Relaxed structures from a DFT study of a Si dangling bond (backed by three Si, a model of the Pb1 centre) near the interface of Si4O5N2 on Si(001)

They can include metastable forms and reference structures, such as a clean host or a free molecule. Learned potentials proposed many of the starting structures, and made any amorphous part.

A reaction's end (FH7N22O55Si154), relaxed in r2SCAN:
239
Lattice="11.5491 0 0 0 11.5491 0 -0.5436 -0.5228 28.8671" pbc="T T T"
O 10.892 7.322 0.176
O 3.511 11.234 0.517
Si 2.212 3.549 0.634
Si 9.281 3.855 0.571
O 5.19 6.011 0.589
Si 10.054 11.414 0.606
Si 4.626 7.523 0.69
Si 5.124 11.222 0.702
O 0.105 11.334 0.721
Si 5.222 3.274 0.817
Si 1.83 11.326 0.871
Si 9.44 7.44 1.015
Si 2.324 7.596 1.119
Si 9.451 1.824 1.846
O 5.664 8.048 1.829
Si 5.484 5.218 2.043
Si 1.778 5.506 2.009
Si 9.447 9.542 2.02
Si 1.836 1.759 2.111
Si 5.53 1.474 2.16
Si 9.367 5.512 2.235
Si 1.802 9.491 2.324
Si 5.62 9.621 2.341
Si 7.562 1.757 3.335
Si 11.355 1.837 3.339
Si 11.397 5.55 3.424
Si 7.387 5.596 3.44
Si 3.643 5.555 3.49
Si 11.326 9.46 3.477
Si 7.616 9.608 3.514
Si 3.667 1.702 3.57
Si 3.686 9.564 3.689
Si 7.487 3.663 4.783
Si 11.376 3.67 4.823
Si 11.354 7.505 4.791
Si 7.492 7.572 4.77
Si 11.348 11.447 4.752
Si 7.579 -0.056 4.861
Si 3.678 3.661 4.881
Si 3.685 7.518 4.851
Si 3.642 11.44 5.017
Si 9.488 -0.103 6.201
Si 1.734 3.67 6.215
Si 5.609 3.668 6.218
Si 9.429 3.691 6.166
Si 1.727 7.528 6.172
Si 5.61 7.544 6.199
Si 9.424 7.517 6.152
Si 1.662 11.426 6.22
Si 5.638 11.427 6.227
Si 9.433 5.615 7.548
Si 1.703 9.473 7.518
Si 9.447 9.475 7.511
Si 1.72 1.768 7.593
Si 5.61 1.765 7.598
Si 9.458 1.79 7.58
Si 1.737 5.618 7.562
Si 5.619 5.616 7.561
Si 5.603 9.479 7.553
Si 3.665 1.749 8.92
Si 7.53 1.757 8.94
Si 3.678 5.626 8.921
Si 7.527 5.621 8.937
Si 11.361 5.623 8.931
Si 3.635 9.493 8.868
Si 7.533 9.486 8.903
Si 11.359 9.481 8.9
Si 11.37 1.774 8.958
Si -0.174 -0.166 10.31
Si 3.651 -0.172 10.283
Si 7.519 -0.164 10.315
Si -0.17 3.688 10.297
Si 3.673 3.671 10.264
Si 7.517 3.678 10.274
Si -0.172 7.583 10.271
Si 3.649 7.593 10.252
Si 7.527 7.576 10.27
Si 9.435 3.64 11.614
Si 1.768 3.654 11.645
Si 5.592 3.682 11.626
Si 9.459 7.602 11.621
Si 5.578 7.656 11.602
Si 1.76 -0.174 11.69
Si 5.56 -0.163 11.658
Si 9.453 -0.158 11.677
Si 1.743 7.558 11.659
Si 9.479 5.611 12.838
Si 5.534 5.694 12.845
Si 5.56 1.755 13.015
Si 1.753 5.586 12.966
Si 1.744 1.75 13.065
Si 9.441 1.757 13.053
Si 1.801 9.46 13.083
Si 5.612 9.519 13.106
Si 9.446 9.49 13.07
Si 7.514 5.773 14.039
Si -0.217 5.437 14.249
Si 3.693 5.672 14.31
Si -0.187 1.706 14.442
Si 7.478 1.722 14.38
Si 3.673 1.808 14.44
Si -0.156 9.418 14.398
Si 3.712 9.457 14.527
Si 7.554 9.621 14.511
Si 7.327 3.857 15.284
Si -0.126 7.363 15.528
Si 7.527 7.547 15.589
Si 3.611 3.806 15.748
Si -0.186 -0.24 15.811
Si 3.736 -0.105 15.82
Si -0.265 3.611 15.836
Si 3.733 7.472 15.875
Si 7.621 -0.019 16.056
Si 9.066 3.857 16.746
Si 5.622 4.443 16.8
Si 9.486 7.083 16.774
Si 5.778 6.796 16.948
Si 1.683 6.88 16.931
Si 1.747 0.167 17.029
H 1.73 1.666 17.047
Si 1.702 4.37 17.066
Si 5.582 -0.047 17.314
N 9.285 5.427 17.41
Si 9.681 -0.042 17.478
O 8.304 2.758 17.781
O 1.369 7.846 18.233
O 5.365 10.106 18.218
O 6.04 3.951 18.348
N 5.654 1.339 18.434
N 9.776 7.63 18.416
O 10.242 1.117 18.534
O 6.28 6.972 18.508
O 9.477 10.232 18.468
Si 6.902 2.598 18.608
O 1.984 3.704 18.551
Si 9.702 6.001 18.944
Si 1.845 -0.06 19.365
Si 9.388 8.931 19.423
O 11.135 5.435 19.454
N 3.561 -0.11 19.623
O 3.415 8.661 19.574
Si 4.43 9.933 19.56
Si 1.806 8.369 19.693
Si 4.542 1.314 19.794
Si 7.136 7.055 19.884
Si 10.868 1.322 20.036
N 1.046 1.482 19.956
Si 1.925 3.032 20.03
N 7.799 8.658 20.013
O 7.405 2.321 20.113
N 8.483 5.915 20.12
N 1.186 9.986 20.068
N 3.488 2.52 20.573
O 1.356 7.094 20.682
O 7.562 -0.303 20.795
Si 0.446 5.691 20.813
O 10.368 9.024 20.771
O 5.416 9.699 20.822
O 10.601 -0.005 20.913
O 10.148 2.503 20.895
H 6.146 6.825 20.938
O 1.325 4.285 20.974
Si 7.022 9.743 21.067
Si 7.051 1.181 21.233
Si -0.108 10.194 21.184
N 5.372 1.15 21.348
Si 9.013 5.641 21.725
N 10.747 5.859 22.021
H 2.901 0.528 22.097
Si 3.887 1.612 22.075
O 8.62 4.154 22.23
Si 9.252 2.671 22.261
O 8.001 1.644 22.457
O 8.114 6.704 22.553
O 7.342 9.284 22.603
O 0.526 10.386 22.683
Si 7.256 7.83 23.317
O 5.668 7.447 23.364
O 3.969 2.047 23.648
O 10.177 2.445 23.56
Si 10.966 6.148 23.706
H 1.144 4.596 23.765
O 10.849 7.743 24.052
Si 1.006 10.919 24.16
H 7.09 4.398 24.324
N 0.85 5.411 24.288
O 3.271 8.152 24.299
O 2.519 -0.056 24.377
O 9.648 5.549 24.454
O 0.066 0.581 24.659
Si 4.73 7.526 24.677
Si 3.597 1.049 24.917
N 7.857 7.764 24.922
Si 10.479 1.69 24.952
N 0.888 9.513 25.14
N 7.114 4.968 25.158
O 4.6 6.039 25.349
Si 8.394 6.094 25.326
Si 10.91 8.754 25.321
O 4.912 0.257 25.435
O 9.818 9.941 25.43
Si 2.215 8.507 25.487
O 9.213 0.931 25.618
N 5.385 8.614 25.837
Si 1.345 5.537 25.941
O 10.967 2.823 25.982
Si 7.071 8.834 26.04
N 7.284 10.555 26.008
O 3.038 1.959 26.13
Si 5.733 5.156 26.149
O 1.813 7.073 26.087
Si 8.903 11.021 26.253
O 2.486 4.48 26.388
O 2.971 9.384 26.646
Si 5.951 -0.081 26.656
O 10.871 7.937 26.706
N 5.104 3.682 26.775
N 8.883 6.161 26.949
Si 3.411 3.297 27.011
N 0.01 5.277 27.009
Si 4.484 9.098 27.201
O 6.504 1.306 27.286
Si -0.392 3.639 27.36
O 6.29 6.058 27.392
Si 10.472 6.537 27.442
H 1.915 10.338 27.406
H 0.32 10.567 27.545
O 7.468 8.386 27.555
O 9.241 10.995 27.846
Si 6.096 2.768 27.908
Si 7.628 6.793 27.947
N 5.158 10.523 27.893
O 1.185 10.819 27.892
O 0.765 2.852 28.151
O 4.335 7.887 28.238
O 7.458 3.476 28.417
O 9.932 3.596 28.382
F 1.259 7.416 28.492
N 3.215 2.988 28.723

A reaction's end (FH7N22O55Si154), relaxed in r2SCAN:
239
Lattice="11.5491 0 0 0 11.5491 0 -0.5436 -0.5228 28.8671" pbc="T T T"
O 10.879 7.275 0.168
O 3.309 11.206 0.379
O 0.367 11.267 0.414
Si 10.281 11.379 0.532
Si 9.305 3.834 0.56
O 5.161 6.027 0.6
Si 2.202 3.566 0.656
Si 4.606 7.544 0.687
Si 4.955 11.227 0.652
Si 5.193 3.287 0.823
Si 9.446 7.429 1.015
Si 2.306 7.664 1.122
Si 1.843 11.303 1.171
Si 9.558 1.778 1.808
O 5.676 8.09 1.786
Si 5.474 5.231 2.045
Si 1.785 5.544 2.014
Si 9.543 9.554 1.991
Si 5.48 1.46 2.131
Si 1.847 1.818 2.219
Si 9.376 5.496 2.233
Si 5.582 9.657 2.306
Si 1.827 9.439 2.525
Si 7.582 1.717 3.264
Si 11.358 1.852 3.404
Si 7.391 5.594 3.428
Si 11.403 5.553 3.431
Si 7.635 9.644 3.437
Si 3.646 5.571 3.502
Si 3.696 1.724 3.633
Si 11.314 9.45 3.567
Si 3.748 9.56 3.787
Si 7.494 3.641 4.744
Si 7.502 7.594 4.728
Si 7.592 -0.057 4.838
Si 11.348 7.481 4.835
Si 11.356 11.456 4.802
Si 3.697 3.69 4.913
Si 11.377 3.694 4.858
Si 3.713 7.501 4.9
Si 3.669 -0.092 5.072
Si 5.674 -0.113 6.247
Si 9.48 -0.096 6.216
Si 1.745 3.679 6.237
Si 5.64 3.671 6.221
Si 9.416 3.694 6.168
Si 1.737 7.527 6.196
Si 5.649 7.543 6.21
Si 9.406 7.519 6.161
Si 1.677 11.431 6.254
Si 1.711 9.472 7.539
Si 9.445 9.477 7.519
Si 1.728 1.777 7.614
Si 5.631 1.775 7.612
Si 9.455 1.799 7.59
Si 1.747 5.621 7.585
Si 5.652 5.616 7.571
Si 9.418 5.617 7.556
Si 5.622 9.481 7.562
Si 3.68 1.753 8.929
Si 3.698 5.628 8.925
Si 11.357 5.627 8.934
Si 3.65 9.495 8.875
Si 7.541 9.489 8.92
Si 11.36 9.485 8.908
Si 7.539 1.766 8.961
Si 11.371 1.78 8.965
Si 7.536 5.622 8.965
Si -0.173 -0.162 10.316
Si 3.659 -0.169 10.287
Si 7.525 -0.159 10.327
Si -0.171 3.694 10.303
Si 3.684 3.675 10.27
Si 7.524 3.682 10.296
Si -0.172 7.586 10.276
Si 3.66 7.595 10.258
Si 7.533 7.581 10.287
Si 9.441 3.644 11.627
Si 1.773 3.658 11.645
Si 5.596 3.685 11.639
Si 9.465 7.607 11.633
Si 5.582 7.661 11.613
Si 1.764 -0.171 11.691
Si 5.564 -0.16 11.666
Si 9.458 -0.154 11.687
Si 1.748 7.56 11.658
Si 9.481 5.616 12.847
Si 5.535 5.697 12.852
Si 5.561 1.757 13.022
Si 1.756 5.589 12.966
Si 1.746 1.754 13.065
Si 9.444 1.76 13.062
Si 1.802 9.463 13.082
Si 5.614 9.524 13.114
Si 9.449 9.496 13.078
Si 7.514 5.777 14.044
Si -0.214 5.439 14.251
Si 3.693 5.674 14.312
Si -0.184 1.709 14.444
Si 7.479 1.724 14.384
Si 3.674 1.811 14.441
Si -0.153 9.423 14.402
Si 3.711 9.459 14.529
Si 7.555 9.627 14.516
Si 7.324 3.86 15.285
Si -0.127 7.365 15.527
Si 7.525 7.551 15.591
Si 3.61 3.807 15.749
Si -0.187 -0.235 15.814
Si 3.735 -0.102 15.82
Si -0.266 3.614 15.836
Si 3.731 7.474 15.874
Si 7.62 -0.014 16.06
Si 9.063 3.859 16.744
Si 5.62 4.447 16.801
Si 9.483 7.086 16.77
Si 5.774 6.8 16.947
Si 1.682 6.877 16.925
Si 1.746 0.179 17.024
H 1.73 1.678 17.035
Si 1.699 4.37 17.064
Si 5.58 -0.046 17.313
N 9.279 5.43 17.404
Si 9.677 -0.036 17.482
O 8.301 2.761 17.777
O 1.367 7.841 18.226
O 5.362 10.108 18.216
O 6.039 3.954 18.349
N 5.648 1.343 18.427
N 9.769 7.633 18.411
O 10.234 1.123 18.538
O 1.977 3.708 18.55
O 6.269 6.976 18.508
O 9.469 10.235 18.463
Si 6.899 2.599 18.605
Si 9.693 6.004 18.94
Si 1.839 -0.055 19.356
O 11.125 5.434 19.446
Si 9.38 8.933 19.419
N 3.555 -0.108 19.615
O 3.41 8.662 19.569
Si 4.424 9.935 19.557
Si 1.8 8.371 19.683
Si 4.536 1.317 19.787
Si 7.127 7.059 19.883
Si 10.859 1.324 20.043
N 1.038 1.485 19.955
Si 1.918 3.034 20.028
N 7.793 8.66 20.012
N 1.175 9.987 20.037
O 7.405 2.317 20.108
N 8.474 5.918 20.114
N 3.482 2.522 20.566
O 1.345 7.097 20.674
O 7.557 -0.304 20.796
Si 0.435 5.694 20.805
O 10.366 9.019 20.759
O 5.408 9.7 20.82
O 10.591 -0.011 20.905
O 10.143 2.499 20.911
H 6.139 6.828 20.937
O 1.32 4.291 20.971
Si 7.015 9.743 21.067
Si 7.045 1.18 21.23
Si -0.109 10.191 21.166
N 5.366 1.151 21.337
Si 9.001 5.642 21.719
N 10.736 5.856 22.012
H 2.896 0.523 22.084
Si 3.88 1.608 22.067
O 8.598 4.159 22.22
Si 9.236 2.678 22.271
O 7.987 1.646 22.458
O 8.111 6.706 22.555
O 7.329 9.282 22.604
O 0.556 10.374 22.641
Si 7.249 7.829 23.319
O 5.662 7.435 23.36
O 3.963 2.045 23.636
O 10.134 2.485 23.588
H 1.261 4.766 23.69
Si 10.943 6.175 23.694
O 10.778 7.769 24.001
Si 0.999 10.912 24.132
H 7.082 4.394 24.332
N 0.85 5.476 24.282
O 3.252 8.098 24.284
O 2.509 -0.054 24.358
O 0.024 0.571 24.544
O 9.649 5.552 24.465
Si 4.725 7.511 24.673
Si 3.581 1.05 24.907
Si 10.484 1.684 24.945
N 7.838 7.763 24.928
N 0.871 9.476 25.065
N 7.112 4.964 25.166
Si 8.386 6.096 25.329
Si 10.883 8.763 25.288
O 4.899 0.259 25.43
O 4.601 6.029 25.355
O 9.787 9.939 25.405
Si 2.198 8.513 25.451
O 9.223 0.937 25.642
N 5.368 8.618 25.826
Si 1.337 5.537 25.932
O 11.032 2.796 25.972
Si 7.055 8.838 26.046
N 7.272 10.56 26.04
O 3.047 1.989 26.104
Si 5.734 5.151 26.161
O 1.84 7.08 26.157
Si 8.909 11.02 26.258
O 2.481 4.489 26.382
O 10.85 7.896 26.639
O 2.94 9.399 26.597
Si 5.921 -0.083 26.662
N 5.101 3.684 26.793
Si 3.405 3.302 27.007
N 0.009 5.273 26.998
N 8.865 6.159 26.954
F 1.334 -0.024 27.09
H 1.903 10.776 27.068
Si 4.434 9.097 27.171
O 6.471 1.297 27.312
Si -0.39 3.629 27.345
O 6.278 6.051 27.409
Si 10.461 6.53 27.431
O 7.44 8.383 27.564
H 1.618 7.473 27.746
O 9.245 10.973 27.849
Si 6.076 2.761 27.93
N 5.073 10.529 27.884
Si 7.617 6.794 27.955
O 0.723 2.861 28.209
O 4.275 7.874 28.2
O 9.884 3.603 28.304
O 7.433 3.447 28.474
O 1.165 7.706 28.571
N 3.192 2.999 28.722

A reaction's end (FH7N22O55Si154), relaxed in r2SCAN:
239
Lattice="11.5491 0 0 0 11.5491 0 -0.5436 -0.5228 28.8671" pbc="T T T"
O 10.894 7.332 0.179
O 3.512 11.241 0.52
Si 2.212 3.56 0.638
Si 9.282 3.865 0.573
O 5.189 6.022 0.592
Si 10.055 11.424 0.609
Si 4.627 7.534 0.693
Si 5.125 11.232 0.705
O 0.106 11.346 0.726
Si 5.223 3.285 0.82
Si 1.831 11.336 0.875
Si 9.442 7.45 1.018
Si 2.324 7.607 1.121
Si 9.452 1.834 1.849
O 5.665 8.059 1.831
Si 5.485 5.229 2.045
Si 1.78 5.518 2.013
Si 9.448 9.552 2.023
Si 1.837 1.769 2.115
Si 5.53 1.484 2.163
Si 9.368 5.522 2.238
Si 1.802 9.501 2.328
Si 5.622 9.631 2.344
Si 7.563 1.767 3.338
Si 11.356 1.847 3.342
Si 7.388 5.607 3.443
Si 11.398 5.561 3.427
Si 3.645 5.566 3.493
Si 11.326 9.47 3.481
Si 7.618 9.618 3.518
Si 3.668 1.713 3.574
Si 3.687 9.575 3.692
Si 7.488 3.674 4.786
Si 11.377 3.68 4.826
Si 11.354 7.515 4.794
Si 7.493 7.582 4.773
Si 11.349 11.458 4.755
Si 7.58 -0.046 4.864
Si 3.679 3.672 4.884
Si 3.686 7.529 4.854
Si 3.643 11.45 5.02
Si 1.663 -0.112 6.223
Si 5.639 -0.111 6.23
Si 9.489 -0.092 6.205
Si 1.735 3.681 6.218
Si 5.611 3.679 6.221
Si 9.43 3.701 6.169
Si 1.728 7.539 6.175
Si 9.425 7.528 6.155
Si 5.611 7.555 6.202
Si 1.704 9.484 7.522
Si 9.447 9.485 7.514
Si 1.721 1.778 7.596
Si 5.611 1.776 7.601
Si 9.459 1.801 7.583
Si 1.738 5.629 7.565
Si 5.62 5.627 7.564
Si 9.434 5.626 7.552
Si 5.604 9.49 7.556
Si 3.666 1.76 8.924
Si 7.531 1.768 8.943
Si 3.679 5.636 8.924
Si 7.528 5.632 8.94
Si 11.362 5.634 8.934
Si 3.636 9.504 8.871
Si 7.534 9.497 8.906
Si 11.36 9.492 8.904
Si 11.372 1.785 8.961
Si -0.173 -0.155 10.314
Si 3.652 -0.161 10.286
Si 7.52 -0.153 10.318
Si -0.169 3.699 10.301
Si 3.674 3.681 10.267
Si 7.518 3.689 10.277
Si -0.171 7.594 10.274
Si 3.65 7.604 10.255
Si 7.528 7.586 10.273
Si 1.769 3.664 11.649
Si 5.593 3.693 11.63
Si 9.436 3.651 11.617
Si 9.46 7.613 11.624
Si 5.579 7.667 11.605
Si 1.761 -0.164 11.693
Si 5.561 -0.153 11.661
Si 9.454 -0.147 11.681
Si 1.744 7.569 11.662
Si 9.48 5.622 12.842
Si 5.535 5.704 12.848
Si 5.561 1.765 13.018
Si 1.754 5.596 12.969
Si 1.745 1.761 13.068
Si 9.442 1.768 13.057
Si 1.802 9.471 13.086
Si 5.613 9.53 13.109
Si 9.447 9.501 13.073
Si 7.514 5.783 14.042
Si -0.216 5.448 14.253
Si 3.694 5.683 14.313
Si -0.186 1.716 14.445
Si 7.479 1.732 14.383
Si 3.674 1.819 14.443
Si -0.155 9.428 14.401
Si 3.713 9.467 14.531
Si 7.555 9.632 14.514
Si 7.327 3.867 15.288
Si -0.126 7.373 15.531
Si 7.528 7.557 15.592
Si -0.185 -0.23 15.815
Si 3.737 -0.095 15.824
Si -0.265 3.622 15.839
Si 3.612 3.816 15.751
Si 3.733 7.483 15.878
Si 7.622 -0.008 16.06
Si 9.067 3.868 16.749
Si 5.623 4.454 16.803
Si 9.486 7.094 16.777
Si 1.684 6.889 16.934
Si 1.748 0.177 17.032
Si 5.779 6.807 16.951
H 1.731 1.676 17.051
Si 1.703 4.38 17.069
Si 5.583 -0.037 17.318
N 9.286 5.437 17.413
Si 9.681 -0.032 17.482
O 8.305 2.768 17.784
O 1.37 7.856 18.237
O 5.366 10.116 18.222
N 5.654 1.349 18.437
O 6.041 3.961 18.352
N 9.776 7.64 18.419
O 10.242 1.127 18.538
O 6.28 6.982 18.511
O 9.478 10.243 18.471
Si 6.903 2.608 18.611
O 1.985 3.714 18.554
Si 9.703 6.011 18.947
Si 1.846 -0.05 19.368
Si 9.388 8.941 19.426
O 11.135 5.445 19.457
N 3.562 -0.1 19.627
O 3.416 8.671 19.577
Si 4.431 9.943 19.564
Si 1.807 8.379 19.696
Si 4.543 1.324 19.798
Si 7.136 7.065 19.888
Si 10.868 1.332 20.04
N 1.047 1.492 19.959
Si 1.926 3.042 20.032
N 7.8 8.668 20.017
O 7.406 2.331 20.116
N 8.484 5.924 20.123
N 1.186 9.995 20.07
N 3.488 2.53 20.576
O 1.356 7.104 20.685
O 7.562 -0.293 20.799
Si 0.447 5.701 20.816
O 10.369 9.033 20.774
O 5.416 9.709 20.826
O 10.601 0.004 20.917
O 10.149 2.512 20.899
H 6.146 6.835 20.941
O 1.325 4.295 20.977
Si 7.023 9.752 21.07
Si 7.052 1.19 21.236
Si -0.107 10.204 21.186
N 5.372 1.161 21.351
Si 9.014 5.651 21.728
N 10.747 5.869 22.024
H 2.901 0.539 22.102
Si 3.888 1.622 22.079
O 8.62 4.164 22.233
Si 9.252 2.681 22.265
O 8.002 1.654 22.46
O 8.115 6.714 22.557
O 7.342 9.294 22.607
O 0.527 10.395 22.685
Si 7.257 7.84 23.32
O 5.669 7.456 23.367
O 10.177 2.456 23.564
O 3.969 2.057 23.651
Si 10.967 6.157 23.709
H 1.148 4.608 23.765
O 10.849 7.753 24.055
Si 1.007 10.928 24.162
H 7.091 4.408 24.327
N 0.851 5.42 24.291
O 3.272 8.161 24.302
O 2.52 -0.047 24.38
O 9.648 5.558 24.457
O 0.066 0.589 24.659
Si 4.731 7.535 24.68
Si 3.597 1.059 24.92
N 7.858 7.773 24.925
Si 10.481 1.699 24.955
N 0.889 9.521 25.142
N 7.115 4.978 25.161
Si 8.395 6.104 25.329
Si 10.911 8.764 25.324
O 4.912 0.267 25.438
O 4.601 6.048 25.352
O 9.819 9.951 25.432
Si 2.215 8.516 25.489
O 9.214 0.941 25.623
N 5.386 8.624 25.84
Si 1.345 5.547 25.943
O 10.973 2.83 25.985
Si 7.072 8.844 26.043
N 7.285 10.565 26.012
O 3.038 1.968 26.134
O 1.815 7.082 26.089
Si 5.734 5.165 26.152
Si 8.904 11.031 26.256
O 2.486 4.489 26.39
O 2.971 9.394 26.648
Si 5.951 -0.071 26.658
O 10.871 7.947 26.709
N 5.104 3.691 26.778
Si 3.412 3.307 27.014
N 0.01 5.286 27.011
N 8.883 6.171 26.952
Si 4.484 9.108 27.203
O 6.505 1.316 27.289
Si -0.391 3.649 27.362
O 6.29 6.067 27.395
Si 10.473 6.547 27.445
H 1.913 10.345 27.409
O 7.468 8.395 27.558
H 0.318 10.577 27.553
O 9.243 11.003 27.849
Si 6.096 2.777 27.911
N 5.158 10.533 27.896
O 1.185 10.828 27.895
Si 7.629 6.803 27.951
O 0.766 2.863 28.156
O 4.336 7.897 28.241
O 7.458 3.486 28.421
O 9.931 3.603 28.382
F 1.26 7.427 28.494
N 3.216 2.999 28.726

A reaction's end (FH7N22O55Si154), relaxed in r2SCAN:
239
Lattice="11.5491 0 0 0 11.5491 0 -0.5436 -0.5228 28.8671" pbc="T T T"
O 10.893 7.166 0.098
O 0.508 0.151 0.34
Si 10.471 11.18 0.305
O 3.342 11.358 0.361
Si 9.306 3.764 0.595
O 5.1 6.053 0.607
Si 4.982 11.277 0.649
Si 2.215 3.571 0.665
Si 4.576 7.574 0.683
Si 5.212 3.303 0.834
Si 9.478 7.41 0.998
Si 2.293 7.717 1.209
Si 1.905 11.496 1.176
Si 9.573 1.672 1.752
O 5.602 8.114 1.817
Si 5.463 5.259 2.048
Si 1.748 5.569 2.002
Si 9.545 9.569 1.966
Si 5.527 1.489 2.158
Si 9.368 5.482 2.217
Si 1.885 1.922 2.331
Si 5.57 9.697 2.308
Si 1.804 9.573 2.501
Si 7.641 1.746 3.26
Si 11.326 1.882 3.394
Si 7.393 5.622 3.422
Si 11.377 5.573 3.439
Si 7.641 9.664 3.423
Si 3.633 5.609 3.498
Si 11.297 9.486 3.562
Si 3.757 1.783 3.68
Si 3.731 9.624 3.781
Si 7.499 3.667 4.742
Si 7.5 7.622 4.721
Si 11.355 -0.055 4.801
Si 7.595 -0.032 4.828
Si 11.355 7.513 4.829
Si 3.71 3.747 4.944
Si 11.377 3.711 4.863
Si 3.701 7.551 4.888
Si 3.672 -0.048 5.095
Si 9.478 -0.073 6.215
Si 1.743 3.708 6.245
Si 5.658 3.72 6.236
Si 9.416 3.729 6.173
Si 1.735 7.553 6.199
Si 5.646 7.578 6.201
Si 9.408 7.551 6.154
Si 1.671 -0.089 6.26
Si 5.686 -0.089 6.252
Si 1.713 9.499 7.542
Si 9.448 9.504 7.52
Si 1.728 1.805 7.621
Si 5.632 1.806 7.61
Si 9.453 1.826 7.587
Si 1.751 5.648 7.591
Si 5.657 5.659 7.58
Si 9.423 5.651 7.557
Si 5.625 9.507 7.566
Si 3.682 1.776 8.931
Si 3.701 5.654 8.932
Si 11.359 5.654 8.938
Si 3.652 9.516 8.879
Si 7.545 9.511 8.923
Si 11.362 9.506 8.912
Si 7.539 1.792 8.962
Si 11.368 1.804 8.968
Si 7.542 5.657 8.97
Si -0.171 -0.139 10.318
Si 3.662 -0.147 10.29
Si 7.526 -0.135 10.328
Si -0.17 3.718 10.306
Si 3.687 3.697 10.273
Si 7.525 3.709 10.295
Si -0.169 7.609 10.283
Si 3.663 7.618 10.265
Si 7.539 7.607 10.297
Si 1.774 3.676 11.647
Si 5.599 3.705 11.642
Si 9.442 3.665 11.63
Si 9.47 7.627 11.642
Si 5.586 7.68 11.62
Si 1.766 -0.152 11.693
Si 5.566 -0.142 11.668
Si 9.459 -0.135 11.69
Si 1.752 7.579 11.665
Si 9.485 5.633 12.854
Si 5.539 5.715 12.858
Si 5.564 1.774 13.024
Si 1.758 5.605 12.971
Si 1.748 1.771 13.068
Si 9.446 1.778 13.065
Si 1.807 9.481 13.087
Si 5.616 9.542 13.118
Si 9.452 9.514 13.084
Si 7.517 5.789 14.052
Si -0.21 5.45 14.258
Si 3.696 5.688 14.317
Si -0.181 1.721 14.449
Si 7.48 1.736 14.387
Si 3.676 1.825 14.445
Si -0.148 9.433 14.405
Si 3.715 9.474 14.535
Si 7.556 9.641 14.521
Si 7.326 3.869 15.291
Si -0.125 7.376 15.533
Si 7.525 7.565 15.597
Si -0.182 -0.227 15.816
Si 3.738 -0.088 15.826
Si -0.262 3.623 15.845
Si 3.613 3.82 15.753
Si 3.731 7.487 15.88
Si 7.62 -0.002 16.064
Si 9.064 3.863 16.751
Si 5.623 4.454 16.808
Si 9.483 7.095 16.772
Si 1.683 6.885 16.932
Si 1.749 0.183 17.032
Si 5.774 6.808 16.95
H 1.73 1.681 17.053
Si 1.706 4.377 17.073
Si 5.581 -0.035 17.322
N 9.276 5.438 17.405
Si 9.679 -0.036 17.477
O 8.304 2.769 17.793
O 1.364 7.848 18.234
O 5.364 10.114 18.219
N 5.651 1.348 18.446
O 6.04 3.96 18.357
N 9.768 7.637 18.416
O 10.244 1.117 18.535
O 6.267 6.982 18.513
O 9.463 10.239 18.464
Si 6.901 2.606 18.619
O 1.996 3.708 18.557
Si 9.691 6.008 18.939
Si 1.846 -0.054 19.365
O 11.126 5.435 19.439
Si 9.379 8.938 19.421
N 3.561 -0.105 19.628
O 3.412 8.665 19.571
Si 4.427 9.938 19.56
Si 1.802 8.375 19.69
Si 4.543 1.319 19.81
Si 7.128 7.061 19.885
Si 10.871 1.323 20.036
N 1.048 1.487 19.956
Si 1.927 3.036 20.036
N 7.794 8.661 20.017
O 7.401 2.322 20.125
N 8.473 5.917 20.116
N 1.182 9.99 20.055
N 3.483 2.518 20.593
O 1.348 7.097 20.68
O 7.558 -0.306 20.816
Si 0.435 5.694 20.797
O 10.364 9.027 20.761
O 5.408 9.7 20.823
O 10.608 -0.001 20.922
O 10.147 2.51 20.88
H 6.141 6.831 20.941
O 1.327 4.3 20.968
Si 7.013 9.741 21.074
Si 7.053 1.183 21.249
Si -0.108 10.19 21.178
N 5.371 1.154 21.365
Si 9.002 5.635 21.718
N 10.739 5.858 22.006
H 2.902 0.499 22.097
Si 3.875 1.595 22.091
O 8.624 4.15 22.232
Si 9.269 2.671 22.258
O 8.018 1.645 22.461
O 8.089 6.674 22.565
O 7.316 9.262 22.608
O 0.542 10.348 22.668
Si 7.224 7.808 23.317
O 5.633 7.422 23.366
O 10.223 2.453 23.537
H 1.536 5.259 23.638
O 3.931 2.021 23.666
Si 10.932 6.214 23.68
O 10.696 7.821 23.893
Si 0.999 10.853 24.162
H 7.011 4.391 24.279
N 0.854 5.575 24.317
O 3.202 8.009 24.334
O 2.505 -0.109 24.39
O 9.67 5.561 24.479
O 0.039 0.506 24.629
Si 4.708 7.481 24.692
Si 3.57 1.009 24.931
Si 10.47 1.633 24.905
N 7.818 7.734 24.923
N 7.083 4.933 25.129
N 0.849 9.414 25.101
Si 8.353 6.064 25.294
Si 10.85 8.703 25.253
O 4.906 0.238 25.425
O 9.144 0.883 25.441
O 4.586 5.992 25.355
Si 2.193 8.482 25.52
O 9.775 9.872 25.485
N 5.358 8.595 25.83
O 10.965 2.691 26.009
Si 1.332 5.511 25.968
Si 7.046 8.81 26.049
N 7.263 10.528 26.041
O 3.024 1.92 26.153
Si 5.721 5.115 26.156
Si 8.886 11.033 26.22
O 1.867 7.054 26.332
O 2.482 4.446 26.36
O 10.882 7.657 26.482
O 2.944 9.397 26.606
Si 5.928 -0.096 26.661
N 5.097 3.644 26.784
N 8.797 6.072 26.929
Si 3.405 3.266 27.014
N 0.003 5.162 26.992
Si 4.429 9.11 27.17
O 6.473 1.285 27.303
Si -0.392 3.521 27.371
O 6.248 6.015 27.411
Si 10.392 6.37 27.362
H 1.445 7.503 27.641
O 7.437 8.338 27.558
O 9.252 -0.319 27.782
Si 6.092 2.744 27.933
N 5.092 10.527 27.887
Si 7.595 6.75 27.96
O 0.756 2.775 28.21
O 4.267 7.892 28.207
O 9.916 3.562 28.366
O 7.458 3.421 28.463
H 0.281 8.351 28.529
F 10.461 9.194 28.456
O 1.15 7.86 28.559
N 3.205 3.004 28.735
